Relaxed structures: I4/m Ti5Te4(100) on R-3c CaCO3(10-11)

3 cells of Ti5Te4(100) on 4 of CaCO3(10-11), with [010] along [1-210]; the film is strained by +3.0% and −1.4% in the plane and −0.2% along its normal. The learned potential PET-MAD placed the film on the substrate, for up to three pairs of terminations. DFT then relaxed up to 6 Å on each side of the interface, with the rest of the substrate held and the rest of the film rigid, and the same atoms of each slab alone.

The strained slab of I4/m Ti5Te4(100) alone (36 Te and 45 Ti atoms), relaxed in r2SCAN+rVV10:
81
Lattice="10.0129 0 0 0 11.5553 0 0 0 30.24" pbc="T T F"
Te 8.958 2.522 7.23
Te 8.961 6.374 7.23
Te 8.961 10.226 7.23
Ti 0.616 0.598 8.372
Ti 0.616 4.446 8.371
Ti 0.617 8.3 8.372
Ti 7.962 0.594 9.012
Ti 7.961 4.45 9.011
Ti 7.964 8.3 9.012
Te 2.391 2.523 9.397
Te 2.39 6.374 9.396
Te 2.39 10.227 9.397
Ti 9.595 2.523 10.096
Ti 9.595 6.37 10.096
Ti 9.595 10.227 10.096
Te 6.733 2.522 10.618
Te 6.733 6.374 10.62
Te 6.734 10.226 10.62
Ti 1.528 0.597 11.281
Ti 1.529 4.449 11.281
Ti 1.527 8.3 11.28
Ti 8.338 0.597 11.905
Ti 8.338 4.447 11.905
Ti 8.339 8.3 11.905
Te 4.046 0.595 12.329
Te 4.046 4.447 12.329
Te 4.046 8.299 12.329
Te 0.215 2.522 12.843
Te 0.215 6.374 12.843
Te 0.215 10.226 12.843
Ti 5.853 2.528 13.252
Ti 5.853 6.38 13.252
Ti 5.853 10.232 13.252
Ti 2.782 2.515 13.893
Ti 2.782 6.367 13.893
Ti 2.782 10.219 13.893
Te 7.428 0.602 14.533
Te 7.428 4.453 14.533
Te 7.428 8.305 14.533
Ti 4.621 0.596 15.121
Ti 4.621 4.448 15.121
Ti 4.621 8.3 15.121
Te 1.814 0.59 15.709
Te 1.814 4.442 15.709
Te 1.814 8.294 15.709
Ti 6.462 2.531 16.348
Ti 6.462 6.383 16.348
Ti 6.462 10.235 16.348
Ti 3.389 2.518 16.987
Ti 3.389 6.37 16.987
Ti 3.389 10.222 16.987
Te 9.043 2.526 17.357
Te 9.043 6.378 17.357
Te 9.043 10.229 17.357
Te 5.207 0.599 17.921
Te 5.207 4.451 17.921
Te 5.207 8.303 17.921
Ti 0.888 0.599 18.322
Ti 0.888 4.451 18.322
Ti 0.888 8.303 18.322
Ti 7.758 0.6 18.951
Ti 7.758 4.452 18.951
Ti 7.758 8.304 18.951
Te 2.488 2.524 19.631
Te 2.488 6.375 19.631
Te 2.488 10.227 19.631
Ti 9.63 2.525 20.139
Ti 9.63 6.377 20.139
Ti 9.63 10.229 20.139
Te 6.815 2.526 20.838
Te 6.815 6.377 20.838
Te 6.815 10.229 20.838
Ti 1.265 0.602 21.283
Ti 1.265 4.454 21.283
Ti 1.265 8.305 21.283
Ti 8.576 0.6 21.888
Ti 8.576 4.452 21.888
Ti 8.576 8.303 21.888
Te 0.241 2.524 23.048
Te 0.241 6.376 23.048
Te 0.241 10.228 23.048
